Relaxed structures: Fd-3m LaMg2(111) on Cmcm Ta3N5(001)

3 cells of LaMg2(111) on 5 of Ta3N5(001), with [11-2] along [010]; the film is strained by +4.2% and −4.5% in the plane and +0.4% along its normal. The learned potential PET-MAD placed the film on the substrate, for up to three pairs of terminations. DFT then relaxed up to 6 Å on each side of the interface, with the rest of the substrate held and the rest of the film rigid, and the same atoms of each slab alone.

The interface (18 La, 36 Mg, 125 N and 75 Ta atoms), relaxed in r2SCAN+rVV10:
254
Lattice="0 10.2404 0 -9.6851 5.1202 0 0 0 51.84" pbc="T T F"
N -1.94 2.02 6.64
N -7.751 7.14 6.64
N -3.877 7.14 6.64
N -0.003 7.14 6.64
N -5.814 12.26 6.64
Ta -0.003 1.461 6.905
Ta -5.814 6.581 6.905
Ta -1.94 6.581 6.905
Ta -7.751 11.702 6.905
Ta -3.877 11.702 6.905
N -5.813 4.817 7.362
N -1.939 4.817 7.362
N -7.75 9.937 7.362
N -3.876 9.937 7.362
N -0.002 9.937 7.362
Ta -5.812 3.241 8.465
Ta -1.938 3.241 8.465
Ta -7.749 8.361 8.465
Ta -3.875 8.361 8.465
Ta -0.001 8.361 8.465
N -3.875 2.507 8.575
N -0.001 2.507 8.575
N -5.812 7.627 8.575
N -1.938 7.627 8.575
N -7.749 12.748 8.575
N -5.809 4.658 9.973
N -1.935 4.658 9.973
N -7.747 9.778 9.973
N -3.873 9.778 9.973
N -9.684 14.898 9.973
N -1.938 1.987 10.377
N -7.749 7.107 10.377
N -3.875 7.107 10.377
N -0.001 7.107 10.377
N -5.812 12.227 10.377
Ta -9.683 6.501 10.574
Ta -5.809 6.501 10.574
Ta -1.935 6.501 10.574
Ta -7.745 11.621 10.574
Ta -3.872 11.621 10.574
Ta -5.811 3.752 11.787
Ta -1.937 3.752 11.787
Ta -7.748 8.872 11.787
Ta -3.874 8.872 11.787
Ta 0 8.872 11.787
N -3.874 3.158 11.927
N 0 3.158 11.927
N -5.811 8.278 11.927
N -1.937 8.278 11.927
N -7.748 13.398 11.927
N 0 0.482 12.394
N -5.811 5.602 12.394
N -1.937 5.602 12.394
N -7.748 10.722 12.394
N -3.874 10.722 12.394
Ta 0 2.016 13.738
N -1.937 2.694 13.738
Ta -5.811 7.137 13.738
Ta -1.937 7.136 13.738
N -7.748 7.814 13.738
N -3.874 7.814 13.738
N 0 7.814 13.738
Ta -7.748 12.257 13.738
Ta -3.874 12.257 13.738
N -5.811 12.934 13.738
N 0 0.482 15.082
N -5.811 5.602 15.082
N -1.937 5.602 15.082
N -7.748 10.722 15.082
N -3.874 10.722 15.082
N -3.874 3.158 15.55
N 0 3.158 15.55
N -5.811 8.278 15.55
N -1.937 8.278 15.55
N -7.748 13.398 15.55
Ta -5.811 3.752 15.69
Ta -1.937 3.752 15.69
Ta -7.748 8.872 15.69
Ta -3.874 8.872 15.69
Ta 0 8.872 15.69
Ta 0 1.369 16.923
Ta -5.811 6.489 16.923
Ta -1.937 6.489 16.923
Ta -7.748 11.609 16.923
Ta -3.874 11.609 16.923
N -1.937 1.963 17.063
N -7.748 7.083 17.063
N -3.874 7.083 17.063
N 0 7.083 17.063
N -5.811 12.203 17.063
N -5.811 4.639 17.53
N -1.937 4.639 17.53
N -7.748 9.759 17.53
N -3.874 9.759 17.53
N 0 9.759 17.53
N -3.874 2.426 18.874
N 0 2.426 18.874
Ta -5.811 3.104 18.874
Ta -1.937 3.104 18.874
N -5.811 7.547 18.874
N -1.937 7.547 18.874
Ta -7.748 8.224 18.874
Ta -3.874 8.224 18.874
Ta 0 8.224 18.874
N -7.748 12.667 18.874
N -5.811 4.639 20.218
N -1.937 4.639 20.218
N -7.748 9.759 20.218
N -3.874 9.759 20.218
N 0 9.759 20.218
N -1.937 1.963 20.686
N -7.748 7.083 20.686
N -3.874 7.083 20.686
N 0 7.083 20.686
N -5.811 12.203 20.686
Ta 0 1.369 20.826
Ta -5.811 6.489 20.826
Ta -1.937 6.489 20.826
Ta -7.748 11.609 20.826
Ta -3.874 11.609 20.826
Ta -5.811 3.752 22.059
Ta -1.937 3.752 22.059
Ta -7.748 8.872 22.059
Ta -3.874 8.872 22.059
Ta 0 8.872 22.059
N -3.874 3.158 22.199
N 0 3.158 22.199
N -5.811 8.278 22.199
N -1.937 8.278 22.199
N -7.748 13.398 22.199
N 0 0.482 22.666
N -5.811 5.602 22.666
N -1.937 5.602 22.666
N -7.748 10.722 22.666
N -3.874 10.722 22.666
Ta 0 2.016 24.01
N -1.937 2.694 24.01
Ta -5.811 7.137 24.01
Ta -1.937 7.136 24.01
N -7.748 7.814 24.01
N -3.874 7.814 24.01
N 0 7.814 24.01
Ta -7.748 12.257 24.01
Ta -3.874 12.257 24.01
N -5.811 12.934 24.01
N 0 0.482 25.354
N -5.811 5.602 25.354
N -1.937 5.602 25.354
N -7.748 10.722 25.354
N -3.874 10.722 25.354
N -3.874 3.158 25.822
N 0 3.158 25.822
N -5.811 8.278 25.822
N -1.937 8.278 25.822
N -7.748 13.398 25.822
Ta -5.811 3.752 25.962
Ta -1.937 3.752 25.962
Ta -7.748 8.872 25.962
Ta -3.874 8.872 25.962
Ta 0 8.872 25.962
Ta -0.022 1.451 27.083
Ta -5.815 6.512 27.141
Ta -7.74 11.599 27.149
N -1.956 1.946 27.244
Ta -1.957 6.52 27.19
N -7.752 7.055 27.204
Ta -3.873 11.612 27.182
N -5.812 12.104 27.228
N -3.865 7.027 27.257
N -9.675 12.258 27.293
N -7.809 9.741 27.78
N -5.88 4.648 27.983
N -1.905 4.695 28.06
N -3.868 9.803 28.066
N -9.62 14.987 28.061
N -9.674 7.567 28.966
N -5.845 7.7 29.023
Ta -7.75 8.216 29.058
N -7.678 12.335 29.139
Ta -5.824 13.215 29.099
N -3.871 2.538 29.201
Ta -1.915 3.024 29.197
N -1.944 7.653 29.162
Ta -3.909 8.126 29.2
Ta -9.603 12.96 29.289
Ta -9.572 5.693 29.901
Ta -5.926 5.695 29.853
Ta -2.059 5.657 30.012
Ta -3.757 10.753 30.023
N -4.008 5.93 30.295
N -1.805 11.059 30.382
N -7.756 6.439 30.501
N -7.823 9.423 30.603
N -0.192 6.4 30.699
N -6.224 3.927 30.846
N -5.544 11.379 30.809
N -9.256 14.234 30.8
Ta -7.553 11.265 30.862
N -1.848 3.782 31.088
N -3.888 8.879 31.115
La -4.202 3.434 31.864
La -1.596 8.595 31.894
Mg -4.273 6.878 32.246
Mg -1.437 1.815 32.297
La -7.658 8.004 32.422
La -7.681 4.655 32.569
La -0.78 5.075 32.847
La -4.849 10.127 32.999
Mg -7.678 11.815 33.565
Mg -2.85 2.331 35.115
Mg -4.39 4.91 35.139
Mg -2.866 7.43 35.136
Mg -9.403 7.378 35.246
Mg -1.361 10.036 35.165
Mg -6.019 7.362 35.272
Mg -9.52 12.625 35.443
Mg -7.713 9.878 35.51
Mg -5.9 12.636 35.473
La -7.713 4.88 37.092
La -4.483 9.855 37.145
La -1.263 4.747 37.154
Mg -4.47 3.144 37.831
Mg -7.698 8.264 37.831
Mg -1.242 8.264 37.831
La -1.241 1.535 38.429
La -4.469 6.655 38.429
La -7.698 11.775 38.429
Mg -6.083 3.997 40.369
Mg -2.856 3.999 40.369
Mg -7.697 6.557 40.372
Mg -1.241 6.557 40.372
Mg -9.311 9.117 40.369
Mg -6.084 9.119 40.369
Mg -2.854 9.117 40.369
Mg -4.469 11.678 40.372
Mg -9.312 14.239 40.369
La -1.235 1.355 42.325
La -4.463 6.476 42.325
La -7.691 11.596 42.325
Mg -7.694 4.883 42.851
Mg -1.238 4.883 42.851
Mg -4.466 10.003 42.851
La -4.458 3.264 43.501
La -7.687 8.384 43.501
La -1.23 8.384 43.501
Mg -1.234 3.207 45.297
Mg -9.276 5.779 45.315
Mg -6.099 5.778 45.312
Mg -2.819 5.779 45.315
Mg -4.462 8.327 45.297
Mg -9.328 10.898 45.312
Mg -6.047 10.899 45.315
Mg -2.871 10.898 45.312
Mg -7.69 13.447 45.297

The strained slab of Fd-3m LaMg2(111) alone (18 La and 36 Mg atoms), relaxed in r2SCAN+rVV10:
54
Lattice="0 10.2404 0 -9.6851 5.1202 0 0 0 25.92" pbc="T T F"
La -4.374 3.187 6.404
La -1.143 8.341 6.401
La -7.609 8.373 6.399
Mg -1.164 1.605 6.783
Mg -4.399 6.723 6.779
Mg -7.629 11.85 6.787
La -7.686 5.043 7.51
La -1.225 5.049 7.506
La -4.457 10.178 7.504
Mg -2.81 2.436 9.383
Mg -4.418 5.013 9.38
Mg -9.255 7.574 9.377
Mg -6.04 7.559 9.376
Mg -2.801 7.573 9.375
Mg -7.647 10.136 9.388
Mg -1.186 10.134 9.384
Mg -9.27 12.677 9.383
Mg -6.027 12.691 9.381
La -7.657 4.934 11.312
La -1.203 4.934 11.312
La -4.429 10.053 11.311
Mg -4.408 3.327 11.935
Mg -7.636 8.447 11.935
Mg -1.179 8.447 11.935
La -1.179 1.718 12.533
La -4.407 6.838 12.533
La -7.636 11.958 12.533
Mg -6.021 4.18 14.472
Mg -2.794 4.182 14.473
Mg -7.635 6.741 14.475
Mg -1.179 6.741 14.475
Mg -9.249 9.301 14.472
Mg -6.022 9.302 14.473
Mg -2.792 9.301 14.472
Mg -4.407 11.861 14.475
Mg -9.251 14.422 14.473
La -1.173 1.539 16.428
La -4.401 6.659 16.428
La -7.629 11.779 16.428
Mg -7.632 5.066 16.954
Mg -1.175 5.066 16.954
Mg -4.404 10.186 16.954
La -4.396 3.447 17.604
La -7.625 8.567 17.604
La -1.168 8.567 17.604
Mg -1.171 3.39 19.401
Mg -9.214 5.963 19.418
Mg -6.037 5.961 19.416
Mg -2.757 5.963 19.418
Mg -4.4 8.51 19.401
Mg -9.265 11.082 19.416
Mg -5.985 11.083 19.418
Mg -2.809 11.082 19.416
Mg -7.628 13.63 19.401

The interface (18 La, 36 Mg, 125 N and 75 Ta atoms), relaxed in r2SCAN+rVV10:
254
Lattice="0 10.2404 0 -9.6851 5.1202 0 0 0 53.76" pbc="T T F"
N -1.94 2.02 7.429
N -7.751 7.14 7.429
N -3.877 7.14 7.429
N -0.003 7.14 7.429
N -5.814 12.26 7.429
Ta -0.003 1.461 7.695
Ta -5.814 6.581 7.695
Ta -1.94 6.581 7.695
Ta -7.751 11.702 7.695
Ta -3.877 11.702 7.695
N -5.813 4.817 8.152
N -1.939 4.817 8.152
N -7.75 9.937 8.152
N -3.876 9.937 8.152
N -0.002 9.937 8.152
Ta -5.812 3.241 9.255
Ta -1.938 3.241 9.255
Ta -7.749 8.361 9.255
Ta -3.875 8.361 9.255
Ta -0.001 8.361 9.255
N -3.875 2.507 9.364
N -0.001 2.507 9.364
N -5.812 7.627 9.364
N -1.938 7.627 9.364
N -7.749 12.748 9.364
N -5.809 4.658 10.763
N -1.935 4.658 10.763
N -7.747 9.778 10.763
N -3.873 9.778 10.763
N -9.684 14.898 10.763
N -1.938 1.987 11.166
N -7.749 7.107 11.166
N -3.875 7.107 11.166
N -0.001 7.107 11.166
N -5.812 12.227 11.166
Ta -9.683 6.501 11.364
Ta -5.809 6.501 11.364
Ta -1.935 6.501 11.364
Ta -7.745 11.621 11.364
Ta -3.872 11.621 11.364
Ta -5.811 3.752 12.576
Ta -1.937 3.752 12.576
Ta -7.748 8.872 12.576
Ta -3.874 8.872 12.576
Ta 0 8.872 12.576
N -3.874 3.158 12.716
N 0 3.158 12.716
N -5.811 8.278 12.716
N -1.937 8.278 12.716
N -7.748 13.398 12.716
N 0 0.482 13.184
N -5.811 5.602 13.184
N -1.937 5.602 13.184
N -7.748 10.722 13.184
N -3.874 10.722 13.184
Ta 0 2.016 14.528
N -1.937 2.694 14.528
Ta -5.811 7.137 14.528
Ta -1.937 7.136 14.528
N -7.748 7.814 14.528
N -3.874 7.814 14.528
N 0 7.814 14.528
Ta -7.748 12.257 14.528
Ta -3.874 12.257 14.528
N -5.811 12.934 14.528
N 0 0.482 15.872
N -5.811 5.602 15.872
N -1.937 5.602 15.872
N -7.748 10.722 15.872
N -3.874 10.722 15.872
N -3.874 3.158 16.339
N 0 3.158 16.339
N -5.811 8.278 16.339
N -1.937 8.278 16.339
N -7.748 13.398 16.339
Ta -5.811 3.752 16.479
Ta -1.937 3.752 16.479
Ta -7.748 8.872 16.479
Ta -3.874 8.872 16.479
Ta 0 8.872 16.479
Ta 0 1.369 17.712
Ta -5.811 6.489 17.712
Ta -1.937 6.489 17.712
Ta -7.748 11.609 17.712
Ta -3.874 11.609 17.712
N -1.937 1.963 17.852
N -7.748 7.083 17.852
N -3.874 7.083 17.852
N 0 7.083 17.852
N -5.811 12.203 17.852
N -5.811 4.639 18.32
N -1.937 4.639 18.32
N -7.748 9.759 18.32
N -3.874 9.759 18.32
N 0 9.759 18.32
N -3.874 2.426 19.664
N 0 2.426 19.664
Ta -5.811 3.104 19.664
Ta -1.937 3.104 19.664
N -5.811 7.547 19.664
N -1.937 7.547 19.664
Ta -7.748 8.224 19.664
Ta -3.874 8.224 19.664
Ta 0 8.224 19.664
N -7.748 12.667 19.664
N -5.811 4.639 21.008
N -1.937 4.639 21.008
N -7.748 9.759 21.008
N -3.874 9.759 21.008
N 0 9.759 21.008
N -1.937 1.963 21.475
N -7.748 7.083 21.475
N -3.874 7.083 21.475
N 0 7.083 21.475
N -5.811 12.203 21.475
Ta 0 1.369 21.615
Ta -5.811 6.489 21.615
Ta -1.937 6.489 21.615
Ta -7.748 11.609 21.615
Ta -3.874 11.609 21.615
Ta -5.811 3.752 22.849
Ta -1.937 3.752 22.849
Ta -7.748 8.872 22.849
Ta -3.874 8.872 22.849
Ta 0 8.872 22.849
N -3.874 3.158 22.988
N 0 3.158 22.988
N -5.811 8.278 22.988
N -1.937 8.278 22.988
N -7.748 13.398 22.988
N 0 0.482 23.456
N -5.811 5.602 23.456
N -1.937 5.602 23.456
N -7.748 10.722 23.456
N -3.874 10.722 23.456
Ta 0 2.016 24.8
N -1.937 2.694 24.8
Ta -5.811 7.137 24.8
Ta -1.937 7.136 24.8
N -7.748 7.814 24.8
N -3.874 7.814 24.8
N 0 7.814 24.8
Ta -7.748 12.257 24.8
Ta -3.874 12.257 24.8
N -5.811 12.934 24.8
N 0 0.482 26.144
N -5.811 5.602 26.144
N -1.937 5.602 26.144
N -7.748 10.722 26.144
N -3.874 10.722 26.144
N -3.874 3.158 26.611
N 0 3.158 26.611
N -5.811 8.278 26.611
N -1.937 8.278 26.611
N -7.748 13.398 26.611
Ta -5.811 3.752 26.751
Ta -1.937 3.752 26.751
Ta -7.748 8.872 26.751
Ta -3.874 8.872 26.751
Ta 0 8.872 26.751
Ta -5.811 6.529 27.937
Ta -7.76 11.627 27.949
Ta -3.862 11.679 27.921
Ta 0.001 1.372 27.972
Ta -1.937 6.487 27.967
N -1.932 1.974 28.121
N -7.747 7.082 28.101
N -3.862 7.105 28.085
N -5.817 12.204 28.11
N -0.013 7.089 28.154
N -5.792 4.673 28.598
N -1.943 4.653 28.63
N -7.758 9.777 28.628
N -3.837 9.811 28.615
N -0.023 9.774 28.638
N -3.897 2.533 29.837
N -0.005 2.479 29.941
Ta -5.806 3.198 29.918
N -5.767 7.565 29.871
Ta -3.85 8.354 29.887
N -7.728 12.818 29.855
Ta -1.941 3.129 30.01
N -1.974 7.596 29.993
Ta -7.75 8.248 29.976
Ta -0.007 8.253 30.021
N -5.778 4.548 31.438
N -7.585 9.514 31.429
N -4.044 9.494 31.439
Ta -7.665 11.397 31.391
Ta -3.967 11.383 31.396
N -2.044 4.476 31.52
Ta -5.755 6.446 31.545
N -2.038 1.657 31.609
N -9.597 11.876 31.589
N -9.595 14.718 31.555
Ta -0.035 1.278 31.654
Ta -1.906 6.378 31.686
N -7.74 6.755 31.744
N -5.812 12.033 31.738
N -3.853 6.704 32.083
Mg -7.672 4.386 32.505
Mg -3.944 4.346 32.573
Mg -7.61 8.473 33.19
Mg -1.013 3.868 33.348
Mg -4.076 8.581 33.257
Mg -0.911 9.049 33.407
Mg -2.417 1.354 33.707
Mg -9.265 11.59 33.703
La -5.821 12.037 34.299
Mg -5.978 6.074 34.431
La -2.534 6.43 35.262
La -9.301 6.6 35.428
Mg -5.81 8.458 35.894
Mg -8.906 13.443 35.945
Mg -2.716 3.132 35.975
La -2.61 9.806 36.531
La -8.971 9.875 36.58
La -5.808 4.723 37.193
Mg -4.184 2.229 38.503
Mg -0.957 2.23 38.503
Mg -9.027 4.79 38.505
Mg -2.57 4.79 38.505
Mg -7.412 7.349 38.503
Mg -0.955 7.349 38.503
Mg -4.185 7.351 38.503
Mg -5.799 9.911 38.505
Mg -7.413 12.471 38.503
La -5.799 4.887 40.446
La -9.027 10.007 40.446
La -2.57 10.007 40.446
Mg -9.026 6.497 41.042
Mg -2.569 6.497 41.042
Mg -5.798 11.617 41.042
La -2.57 2.986 41.639
La -5.798 8.106 41.639
La -9.027 13.226 41.639
Mg -7.399 5.595 43.545
Mg -4.194 5.596 43.549
Mg -0.942 5.595 43.545
Mg -7.422 10.717 43.549
Mg -4.171 10.715 43.545
Mg -0.966 10.717 43.549
Mg -9.02 8.143 43.569
Mg -2.563 8.143 43.569
Mg -5.792 13.263 43.569
La -2.574 3.142 45.407
La -5.802 8.263 45.407
La -9.03 13.383 45.407
Mg -5.797 4.656 46.141
Mg -9.025 9.776 46.141
Mg -2.568 9.776 46.141
La -9.021 6.172 46.47
La -2.565 6.172 46.47
La -5.793 11.292 46.47

The strained slab of Fd-3m LaMg2(111) alone (18 La and 36 Mg atoms), relaxed in r2SCAN+rVV10:
54
Lattice="0 10.2404 0 -9.6851 5.1202 0 0 0 25.92" pbc="T T F"
Mg -4.138 3.928 6.417
Mg -1.011 3.929 6.404
Mg -7.367 9.048 6.417
Mg -4.24 9.049 6.404
Mg -0.91 9.049 6.417
Mg -7.468 14.17 6.404
Mg -2.573 1.361 6.454
Mg -5.801 6.481 6.455
Mg -9.029 11.601 6.455
La -9.025 6.551 8.345
La -2.568 6.551 8.345
La -5.796 11.672 8.345
Mg -2.573 3.038 8.932
Mg -5.802 8.158 8.932
Mg -9.03 13.278 8.933
La -5.824 4.619 9.385
La -9.052 9.741 9.385
La -2.595 9.74 9.385
Mg -0.961 2.168 11.449
Mg -7.416 7.287 11.45
Mg -4.189 7.288 11.449
Mg -0.959 7.287 11.45
Mg -7.417 12.408 11.449
Mg -4.188 12.407 11.45
Mg -2.574 4.728 11.452
Mg -5.803 9.848 11.452
Mg -9.031 14.969 11.452
La -5.803 4.825 13.392
La -9.031 9.945 13.392
La -2.574 9.945 13.392
Mg -9.03 6.435 13.988
Mg -2.574 6.435 13.988
Mg -5.802 11.555 13.988
La -2.574 2.924 14.586
La -5.803 8.044 14.586
La -9.031 13.164 14.586
Mg -7.403 5.533 16.492
Mg -4.198 5.534 16.496
Mg -0.946 5.533 16.492
Mg -9.024 8.081 16.516
Mg -2.567 8.081 16.516
Mg -7.426 10.654 16.496
Mg -4.175 10.653 16.492
Mg -0.97 10.654 16.496
Mg -5.796 13.201 16.516
La -2.578 3.08 18.354
La -5.806 8.2 18.354
La -9.034 13.32 18.354
Mg -5.801 4.594 19.088
Mg -9.029 9.714 19.088
Mg -2.572 9.714 19.088
La -9.026 6.11 19.416
La -2.569 6.11 19.416
La -5.797 11.23 19.416
